Relaxed structures from a DFT study of the Ga vacancy at the threading mixed (a+c) dislocation in GaN (P63mc)

They can include metastable forms and reference structures, such as a clean host or a free molecule. Learned potentials proposed many of the starting structures, and made any amorphous part.

The defect in the dipole's cell (Ga335N336, charge +3), relaxed in r2SCAN:
671
Lattice="19.2073 -19.3712 2.4399 18.9034 19.3712 -3.2153 0 0 10.3674" pbc="T T T"
N 16.963 11.985 -1.858
N 21.712 9.221 -1.778
N 20.172 11.987 -1.76
N 23.335 12.008 -1.8
N 15.49 14.828 -1.807
N 18.727 14.767 -1.665
N 21.917 14.771 -1.645
Ga 28.022 7.506 -1.499
Ga 13.693 10.118 -1.519
N 17.417 17.565 -1.467
Ga 15.3 7.268 -1.369
Ga 26.443 10.193 -1.376
N 20.607 17.541 -1.446
Ga 16.902 10.106 -1.265
Ga 15.362 12.928 -1.298
Ga 24.899 7.458 -1.203
Ga 23.294 10.178 -1.183
Ga 24.935 12.934 -1.193
Ga 26.579 4.773 -1.123
Ga 18.549 7.347 -1.136
Ga 21.753 7.4 -1.086
Ga 20.116 10.137 -1.148
Ga 18.582 12.897 -1.127
Ga 21.775 12.917 -1.095
Ga 17.162 15.691 -1.009
Ga 28.705 2.25 -0.869
Ga 20.335 4.618 -0.91
Ga 23.501 4.668 -0.937
Ga 20.36 15.677 -0.947
Ga 35.302 0.983 -0.7
Ga 32.103 1.284 -0.74
Ga 25.501 1.96 -0.689
Ga 19.062 18.451 -0.735
Ga 19.154 1.825 -0.618
Ga 22.322 1.881 -0.626
Ga 27.461 -0.724 -0.351
N 32.609 4.847 -0.364
Ga 21.078 -0.919 -0.286
Ga 24.258 -0.86 -0.313
N 7.067 4.64 -0.278
N 29.502 -1.635 -0.065
Ga 12.851 0.539 -0.127
Ga 34.179 3.787 -0.14
N 10.348 4.57 -0.104
Ga 9.876 0.843 0.028
Ga 3.55 0.922 0.037
Ga 6.72 0.915 0.033
N 8.855 7.39 -0.047
Ga 26.265 -3.615 0.076
N 10.524 10.189 0.135
N 12.118 7.31 0.238
N 31.434 -4.467 0.261
Ga 16.8 -3.793 0.316
Ga 5.429 3.694 0.259
Ga 8.644 3.66 0.334
N 29.519 4.877 0.314
Ga 28.04 -6.397 0.399
Ga 29.641 -3.714 0.431
N 30.25 -0.783 0.376
N 13.723 4.395 0.413
N 27.972 7.506 0.443
Ga 7.199 6.461 0.463
N 13.724 10.158 0.451
Ga 11.924 3.565 0.563
N 15.332 7.27 0.603
N 26.398 10.205 0.568
N 12.207 -4.756 0.719
Ga 31.198 4.249 0.664
Ga 10.423 6.398 0.655
N 24.886 7.437 0.742
N 16.916 10.117 0.701
N 15.371 12.955 0.667
Ga 15.402 -6.575 0.829
Ga 31.321 -6.397 0.821
N 26.587 4.717 0.818
N 18.568 7.329 0.827
N 20.112 10.139 0.809
N 23.272 10.181 0.766
N 18.568 12.918 0.832
N 24.888 12.961 0.755
N 10.644 -7.416 0.877
N 33.41 -1.681 0.92
N 17.137 4.498 0.932
Ga 29.596 6.687 0.932
N 21.759 7.382 0.868
Ga 12.085 9.176 0.896
N 21.743 12.938 0.858
N 23.528 4.631 1.013
Ga 13.675 6.271 1.031
N 17.118 15.72 0.951
N 20.312 15.709 1.008
N 28.739 2.062 1.08
N 20.37 4.582 1.05
Ga 28.011 9.318 1.065
Ga 13.715 12.017 1.114
N 7.548 -7.367 1.226
Ga 13.85 -4.047 1.179
Ga 33.137 -3.574 1.24
N 32.085 1.259 1.221
Ga 15.287 9.152 1.206
N 19.003 18.489 1.219
Ga 12.278 -6.564 1.328
N 9.223 -4.65 1.257
N 35.306 1.008 1.261
N 19.188 1.78 1.341
N 22.363 1.84 1.33
N 25.551 1.883 1.261
Ga 26.492 6.574 1.319
Ga 24.872 9.275 1.338
N 16.023 1.633 1.354
Ga 28.188 3.902 1.412
Ga 16.958 6.391 1.411
Ga 18.515 9.196 1.409
Ga 16.944 11.97 1.36
Ga 23.336 12.009 1.434
Ga 15.461 14.78 1.404
Ga 10.691 -9.209 1.497
N 6.154 -4.593 1.485
Ga 23.367 6.498 1.518
Ga 21.716 9.236 1.453
Ga 20.16 11.981 1.467
N 11.199 -1.973 1.558
N 24.272 -0.908 1.64
N 27.463 -0.856 1.631
Ga 31.938 -0.642 1.617
Ga 15.606 3.504 1.588
Ga 20.191 6.455 1.551
Ga 18.703 14.745 1.557
Ga 21.898 14.757 1.584
N 4.88 -1.822 1.748
N 8.049 -1.838 1.675
N 14.769 -1.364 1.702
N 17.919 -1.056 1.725
N 21.105 -0.96 1.67
Ga 35.1 -0.868 1.686
Ga 18.813 3.652 1.747
Ga 25.133 3.759 1.679
Ga 17.391 17.531 1.748
Ga 9.162 -6.484 1.772
Ga 10.829 -3.81 1.842
N 12.836 0.574 1.803
Ga 21.997 3.709 1.771
N 34.113 3.818 1.788
Ga 20.579 17.518 1.779
N 19.893 -3.744 2.027
N 23.064 -3.698 1.966
N 26.3 -3.646 2.045
N 3.57 0.948 1.993
N 6.742 0.947 1.987
N 9.891 0.89 1.98
Ga 27.217 1.082 1.959
Ga 30.451 1.943 2.043
Ga 33.802 1.956 2.029
N 23.053 -14.724 2.117
Ga 7.762 -3.695 2.125
Ga 17.678 0.83 2.106
Ga 20.817 0.917 2.083
Ga 23.986 0.974 2.05
N 19.883 -14.719 2.173
N 21.635 -6.478 2.199
N 24.835 -6.444 2.2
Ga 4.626 -3.68 2.244
Ga 14.657 0.578 2.25
N 5.453 3.723 2.217
N 21.621 -11.976 2.266
N 24.819 -11.969 2.259
N 23.271 -9.216 2.272
N 26.485 -9.204 2.343
N 16.783 -3.877 2.253
N 8.675 3.702 2.297
N 16.771 -14.647 2.363
N 18.466 -11.963 2.421
N 20.093 -9.24 2.358
N 18.482 -6.531 2.372
N 28.067 -6.439 2.367
N 29.571 -3.641 2.353
Ga 19.561 -1.88 2.444
Ga 22.717 -1.83 2.397
Ga 25.841 -1.766 2.398
Ga 12.877 -1.394 2.403
Ga 9.699 -0.996 2.38
Ga 6.51 -0.923 2.443
N 7.223 6.49 2.423
Ga 19.584 -18.451 2.496
Ga 16.396 -2.031 2.532
Ga 3.332 -0.918 2.476
N 11.957 3.599 2.522
N 31.059 3.776 2.473
N 16.939 -9.245 2.61
Ga 28.713 -1.971 2.571
N 10.458 6.429 2.621
Ga 21.461 -15.684 2.71
N 15.336 -11.912 2.732
Ga 21.501 -4.617 2.701
Ga 24.678 -4.578 2.701
Ga 11.56 1.698 2.716
Ga 2.021 1.847 2.716
Ga 8.375 1.818 2.723
Ga 5.196 1.852 2.704
Ga 18.327 -15.675 2.81
N 15.345 -6.55 2.767
N 31.343 -6.33 2.782
Ga 20.053 -12.916 2.93
Ga 23.211 -12.91 2.852
Ga 21.692 -10.151 2.939
Ga 24.865 -10.135 2.926
Ga 23.238 -7.367 2.86
Ga 26.43 -7.357 2.938
Ga 18.395 -4.677 2.86
Ga 27.911 -4.611 2.895
Ga 7.088 4.61 2.944
Ga 32.705 4.675 2.874
N 29.558 6.54 2.864
N 12.114 9.19 2.869
N 13.789 -9.224 3.008
Ga 20.091 -7.405 2.953
N 13.733 -3.771 2.999
N 13.733 6.292 3.009
N 27.973 9.256 3.004
Ga 18.55 -10.156 3.111
Ga 28.078 -10.134 3.064
Ga 10.352 4.524 3.109
N 13.715 12.057 3.085
Ga 16.934 -12.874 3.162
N 12.201 -11.872 3.215
Ga 16.972 -7.428 3.231
Ga 29.687 -7.322 3.205
N 33.093 -3.563 3.197
Ga 8.843 7.367 3.171
N 15.309 9.164 3.177
N 12.216 -6.513 3.268
Ga 15.322 -4.711 3.325
N 26.452 6.511 3.259
N 24.851 9.248 3.284
N 16.951 11.993 3.327
Ga 15.419 -10.118 3.439
N 10.634 -9.187 3.438
Ga 31.376 -4.476 3.439
N 28.129 3.787 3.353
N 16.982 6.376 3.376
Ga 12.076 7.279 3.449
N 18.525 9.196 3.37
N 21.71 9.223 3.406
Ga 10.487 10.168 3.351
N 20.166 11.991 3.424
N 23.334 12.007 3.384
N 15.458 14.837 3.374
N 15.54 3.518 3.527
N 20.183 6.43 3.507
N 23.341 6.461 3.468
N 18.714 14.775 3.518
N 21.912 14.773 3.538
Ga 13.852 -12.735 3.604
N 35.04 -0.838 3.638
N 31.953 -0.627 3.596
N 25.077 3.702 3.622
Ga 13.752 4.406 3.647
Ga 29.74 4.776 3.595
Ga 13.842 -7.424 3.665
N 9.101 -6.448 3.715
N 18.773 3.621 3.705
N 21.953 3.663 3.725
Ga 28.044 7.474 3.69
Ga 13.681 10.137 3.657
N 20.6 17.545 3.736
N 17.402 17.583 3.708
N 10.734 -3.729 3.777
N 30.194 1.332 3.83
Ga 15.296 7.275 3.813
Ga 26.449 10.183 3.809
Ga 12.267 -10.069 3.87
N 27.055 1.009 3.908
Ga 16.897 10.111 3.919
Ga 15.346 12.937 3.885
Ga 12.351 -4.71 3.965
N 20.758 0.865 4.036
N 23.904 0.91 4.004
N 33.796 2.051 3.972
Ga 18.547 7.35 4.047
Ga 24.907 7.45 3.982
Ga 20.114 10.14 4.035
Ga 23.296 10.175 4
Ga 24.936 12.93 3.991
Ga 10.708 -7.39 4.123
N 7.694 -3.648 4.071
Ga 33.385 -1.754 4.085
N 17.627 0.789 4.056
Ga 17.083 4.551 4.144
Ga 26.613 4.754 4.053
Ga 21.753 7.401 4.098
Ga 18.576 12.902 4.056
Ga 21.773 12.918 4.089
N 4.569 -3.642 4.195
N 14.618 0.55 4.183
Ga 23.502 4.671 4.244
Ga 17.151 15.705 4.169
Ga 20.355 15.68 4.236
N 12.824 -1.323 4.339
N 9.639 -0.945 4.34
Ga 20.332 4.621 4.274
N 19.51 -1.936 4.399
N 22.666 -1.884 4.351
N 25.811 -1.826 4.351
N 28.869 -1.76 4.425
N 3.272 -0.878 4.43
N 6.448 -0.877 4.398
Ga 32.14 1.26 4.384
Ga 28.539 2.13 4.355
Ga 19.057 18.456 4.449
N 19.594 -18.422 4.454
Ga 7.571 -7.361 4.47
Ga 9.25 -4.673 4.502
N 16.393 -2.111 4.483
Ga 30.252 -0.505 4.503
Ga 35.291 0.955 4.489
Ga 25.427 1.954 4.481
Ga 15.988 1.71 4.576
Ga 19.139 1.827 4.564
Ga 22.289 1.882 4.557
N 21.473 -15.661 4.664
N 21.453 -4.658 4.653
Ga 6.146 -4.606 4.722
N 24.653 -4.607 4.656
N 11.496 1.784 4.674
N 1.963 1.886 4.67
N 5.146 1.893 4.659
N 8.332 1.869 4.68
N 18.318 -15.653 4.76
N 23.221 -12.889 4.806
N 23.226 -7.379 4.815
N 18.32 -4.738 4.805
N 27.911 -4.562 4.845
Ga 11.144 -2.062 4.792
N 32.538 4.75 4.799
N 20.041 -12.904 4.88
N 21.68 -10.148 4.891
N 24.878 -10.12 4.884
N 20.048 -7.427 4.901
N 26.45 -7.343 4.902
Ga 8.016 -1.872 4.902
Ga 14.733 -1.283 4.939
Ga 17.882 -0.994 4.948
Ga 21.048 -0.919 4.899
Ga 24.186 -0.866 4.882
Ga 27.259 -0.716 4.854
N 7.066 4.644 4.907
N 28.105 -10.114 5.029
Ga 4.851 -1.844 4.976
Ga 34.153 3.772 5.029
N 16.888 -12.877 5.105
N 18.51 -10.165 5.057
Ga 12.848 0.54 5.057
N 10.346 4.573 5.08
N 8.856 7.4 5.138
Ga 18.06 -17.515 5.207
N 16.901 -7.47 5.174
N 29.71 -7.295 5.176
Ga 23.005 -3.673 5.193
Ga 9.873 0.845 5.212
Ga 3.545 0.922 5.221
Ga 6.716 0.917 5.217
Ga 23.09 -14.753 5.347
N 15.204 -4.806 5.263
Ga 19.861 -3.708 5.26
Ga 26.197 -3.625 5.255
N 10.526 10.218 5.322
Ga 19.936 -14.759 5.409
N 15.351 -10.166 5.382
Ga 21.621 -6.461 5.432
Ga 24.798 -6.433 5.427
N 31.278 -4.392 5.394
Ga 5.428 3.696 5.443
N 12.116 7.318 5.422
N 13.75 -12.863 5.536
Ga 21.649 -11.992 5.5
Ga 24.828 -11.982 5.486
Ga 23.27 -9.216 5.501
Ga 16.794 -3.795 5.5
Ga 29.463 -3.607 5.534
Ga 8.642 3.662 5.518
Ga 16.839 -14.726 5.597
Ga 20.113 -9.24 5.596
Ga 26.468 -9.205 5.569
N 13.766 -7.47 5.605
Ga 18.494 -6.508 5.614
Ga 28.015 -6.409 5.611
N 13.718 4.399 5.595
N 29.727 4.705 5.553
Ga 7.2 6.466 5.646
N 28.019 7.448 5.624
N 13.728 10.159 5.629
Ga 18.512 -11.992 5.659
Ga 11.922 3.568 5.746
N 12.203 -10.128 5.807
Ga 10.422 6.403 5.839
N 15.331 7.271 5.786
N 26.416 10.183 5.752
Ga 16.98 -9.265 5.856
N 12.204 -4.759 5.903
Ga 31.317 3.737 5.943
N 24.899 7.431 5.926
N 16.916 10.121 5.884
N 23.279 10.177 5.949
N 15.375 12.975 5.855
N 24.895 12.952 5.939
Ga 15.397 -11.972 5.996
Ga 15.399 -6.578 6.013
Ga 31.281 -6.328 5.966
N 26.619 4.712 5.989
N 18.568 7.33 6.01
N 20.115 10.139 5.992
N 18.573 12.92 6.015
N 21.748 12.936 6.041
N 10.643 -7.424 6.061
N 33.404 -1.666 6.06
N 17.136 4.499 6.115
Ga 29.656 6.579 6.066
N 21.762 7.383 6.051
Ga 12.084 9.186 6.079
N 17.148 15.732 6.129
N 31.998 1.867 6.206
N 20.37 4.584 6.234
N 23.53 4.638 6.194
Ga 13.674 6.273 6.215
Ga 28.031 9.278 6.238
N 20.323 15.71 6.191
Ga 13.846 -9.254 6.252
N 28.59 2.038 6.291
Ga 13.739 12 6.296
N 7.548 -7.374 6.412
N 9.221 -4.653 6.442
Ga 13.847 -4.05 6.365
Ga 33.096 -3.57 6.397
N 25.477 1.91 6.444
Ga 15.291 9.15 6.39
N 19.029 18.494 6.402
Ga 12.286 -11.908 6.459
Ga 12.277 -6.568 6.513
N 30.308 -0.448 6.469
N 35.241 1.04 6.458
N 16.019 1.632 6.538
N 19.178 1.78 6.525
N 22.338 1.842 6.516
Ga 26.51 6.562 6.496
Ga 24.88 9.27 6.52
Ga 16.95 11.974 6.544
Ga 28.229 3.892 6.584
Ga 16.958 6.391 6.595
Ga 18.516 9.197 6.592
Ga 21.718 9.236 6.636
Ga 23.341 12.005 6.617
Ga 15.507 14.807 6.594
Ga 10.695 -9.219 6.683
N 6.153 -4.595 6.669
N 11.197 -1.975 6.742
Ga 20.192 6.456 6.734
Ga 23.371 6.501 6.701
Ga 20.163 11.98 6.65
Ga 18.719 14.744 6.741
N 24.246 -0.904 6.839
N 27.303 -0.745 6.802
Ga 15.61 3.503 6.776
Ga 21.905 14.754 6.768
N 4.877 -1.822 6.932
N 8.047 -1.839 6.859
N 14.765 -1.366 6.886
N 17.912 -1.058 6.91
N 21.091 -0.96 6.857
Ga 35.098 -0.849 6.881
Ga 18.814 3.653 6.931
Ga 25.139 3.777 6.859
Ga 17.429 17.536 6.941
Ga 9.162 -6.488 6.956
Ga 10.827 -3.812 7.026
Ga 32.045 -0.795 7.031
N 12.834 0.573 6.987
Ga 30.274 1.406 6.99
Ga 21.998 3.712 6.954
N 34.085 3.885 6.984
Ga 20.595 17.517 6.965
N 23.041 -3.7 7.15
N 17.998 -17.472 7.163
N 19.883 -3.748 7.212
N 26.232 -3.632 7.213
N 3.562 0.949 7.177
N 6.739 0.947 7.171
N 9.889 0.889 7.164
Ga 23.956 0.976 7.238
Ga 27.105 1.136 7.173
N 23.05 -14.722 7.302
Ga 7.761 -3.697 7.308
Ga 28.969 -1.515 7.281
Ga 17.673 0.829 7.291
Ga 20.805 0.917 7.269
Ga 33.759 2.033 7.263
N 19.875 -14.724 7.358
N 24.821 -11.961 7.444
N 21.63 -6.482 7.384
N 24.828 -6.438 7.386
N 16.777 -3.88 7.438
Ga 4.624 -3.681 7.427
Ga 14.655 0.576 7.433
N 5.451 3.724 7.401
N 16.756 -14.67 7.541
N 21.617 -11.978 7.451
N 20.088 -9.246 7.543
N 23.27 -9.216 7.456
N 26.494 -9.177 7.532
N 29.386 -3.317 7.466
N 8.674 3.702 7.48
N 18.456 -11.973 7.604
N 18.476 -6.538 7.557
N 28.079 -6.339 7.573
Ga 19.555 -1.883 7.629
Ga 22.709 -1.832 7.582
Ga 25.854 -1.766 7.591
Ga 12.876 -1.395 7.587
Ga 9.698 -0.997 7.564
Ga 6.509 -0.924 7.626
N 7.224 6.491 7.606
Ga 19.576 -18.455 7.681
Ga 16.392 -2.034 7.716
Ga 3.33 -0.918 7.659
N 11.957 3.597 7.706
N 16.929 -9.26 7.798
N 10.458 6.428 7.805
Ga 21.457 -15.685 7.894
N 15.313 -11.948 7.934
Ga 21.491 -4.62 7.885
Ga 24.663 -4.571 7.882
Ga 11.558 1.698 7.899
Ga 2.014 1.849 7.9
Ga 8.373 1.818 7.907
Ga 5.193 1.853 7.887
Ga 18.318 -15.683 7.994
Ga 23.211 -12.907 8.035
Ga 23.238 -7.367 8.044
N 15.343 -6.557 7.951
N 31.366 -6.3 7.951
Ga 18.389 -4.683 8.044
Ga 27.917 -4.437 8.047
N 30.915 3.687 8.014
N 29.539 6.598 8.004
Ga 20.049 -12.92 8.114
Ga 21.691 -10.152 8.124
Ga 24.871 -10.122 8.109
Ga 20.087 -7.41 8.137
Ga 26.448 -7.313 8.117
Ga 7.086 4.611 8.128
Ga 32.649 4.696 8.102
N 12.119 9.186 8.051
Ga 28.082 -10.119 8.247
N 13.785 -9.233 8.19
N 13.731 -3.776 8.184
N 13.735 6.289 8.193
N 27.967 9.274 8.18
Ga 16.924 -12.889 8.346
Ga 18.545 -10.164 8.295
Ga 10.351 4.523 8.292
N 13.745 12.025 8.266
N 12.214 -11.889 8.39
Ga 16.966 -7.44 8.415
Ga 29.687 -7.278 8.381
N 33.149 -3.49 8.371
N 26.443 6.524 8.441
Ga 8.843 7.367 8.354
N 15.318 9.153 8.36
N 12.215 -6.52 8.451
Ga 15.319 -4.717 8.51
N 28.058 3.819 8.514
N 24.848 9.254 8.466
Ga 10.491 10.164 8.53
Ga 15.404 -10.147 8.623
N 10.642 -9.201 8.622
N 16.985 6.371 8.56
Ga 12.077 7.276 8.632
N 18.529 9.191 8.553
Ga 31.615 -4.558 8.732
N 30.631 2.328 8.71
N 15.545 3.516 8.713
N 20.185 6.427 8.691
N 23.34 6.459 8.652
Ga 13.811 -12.847 8.764
Ga 13.841 -7.434 8.848
N 35.112 -0.815 8.828
N 32.141 -0.411 8.798
N 25.073 3.696 8.808
Ga 13.756 4.404 8.832
Ga 29.583 4.894 8.771
N 9.105 -6.455 8.898
N 18.779 3.619 8.89
N 21.957 3.66 8.908
N 10.735 -3.732 8.96
Ga 12.271 -10.094 9.053
Ga 12.35 -4.716 9.149
N 27.24 1.04 9.132
N 17.639 0.789 9.241
N 20.785 0.866 9.224
N 23.971 0.918 9.196
N 33.792 2.111 9.224
Ga 10.709 -7.401 9.305
N 7.697 -3.651 9.254
Ga 33.438 -1.641 9.347
Ga 17.087 4.548 9.33
N 4.575 -3.646 9.378
N 14.624 0.549 9.366
N 22.72 -1.872 9.539
N 12.828 -1.325 9.524
N 9.642 -0.947 9.523
N 19.574 -18.415 9.638
N 19.532 -1.932 9.585
N 25.954 -1.796 9.554
N 3.283 -0.879 9.613
N 6.453 -0.879 9.582
Ga 7.579 -7.375 9.651
Ga 9.252 -4.678 9.685
N 16.403 -2.108 9.668
N 21.466 -15.658 9.847
N 21.472 -4.649 9.839
N 24.697 -4.583 9.849
Ga 15.995 1.707 9.761
N 5.15 1.892 9.842
N 18.3 -15.64 9.944
Ga 6.152 -4.612 9.904
N 11.499 1.782 9.857
N 1.971 1.888 9.853
N 8.335 1.867 9.863
N 23.221 -12.886 9.99
N 23.238 -7.369 9.999
N 18.328 -4.735 9.989
N 28.01 -4.491 10.028
Ga 11.147 -2.064 9.975
N 20.039 -12.899 10.064
N 21.683 -10.143 10.075
N 24.883 -10.113 10.067
N 20.055 -7.422 10.085
N 26.468 -7.324 10.08
Ga 8.02 -1.874 10.085
Ga 14.74 -1.282 10.123
Ga 17.895 -0.994 10.131
N 18.513 -10.159 10.24
N 28.109 -10.112 10.212
Ga 4.859 -1.847 10.16
N 16.887 -12.86 10.289
Ga 18.042 -17.501 10.393
N 16.903 -7.469 10.358
N 29.735 -7.292 10.352
N 15.21 -4.803 10.447
Ga 19.872 -3.706 10.444
Ga 23.031 -3.666 10.377
Ga 23.088 -14.751 10.53
Ga 19.93 -14.754 10.592
N 15.344 -10.167 10.565
Ga 21.629 -6.455 10.615
Ga 24.812 -6.421 10.609
N 13.709 -12.876 10.714
Ga 21.649 -11.988 10.683
Ga 24.829 -11.979 10.668
Ga 23.274 -9.21 10.685
Ga 26.474 -9.198 10.749
Ga 16.829 -14.701 10.79
Ga 18.512 -11.983 10.844
Ga 20.116 -9.235 10.779
N 13.769 -7.466 10.788
Ga 18.498 -6.507 10.796
N 12.204 -10.116 10.993
Ga 16.978 -9.266 11.036
Ga 15.377 -11.977 11.159
Ga 13.846 -9.248 11.436
Ga 12.27 -11.891 11.641
N 18.014 -17.455 12.343
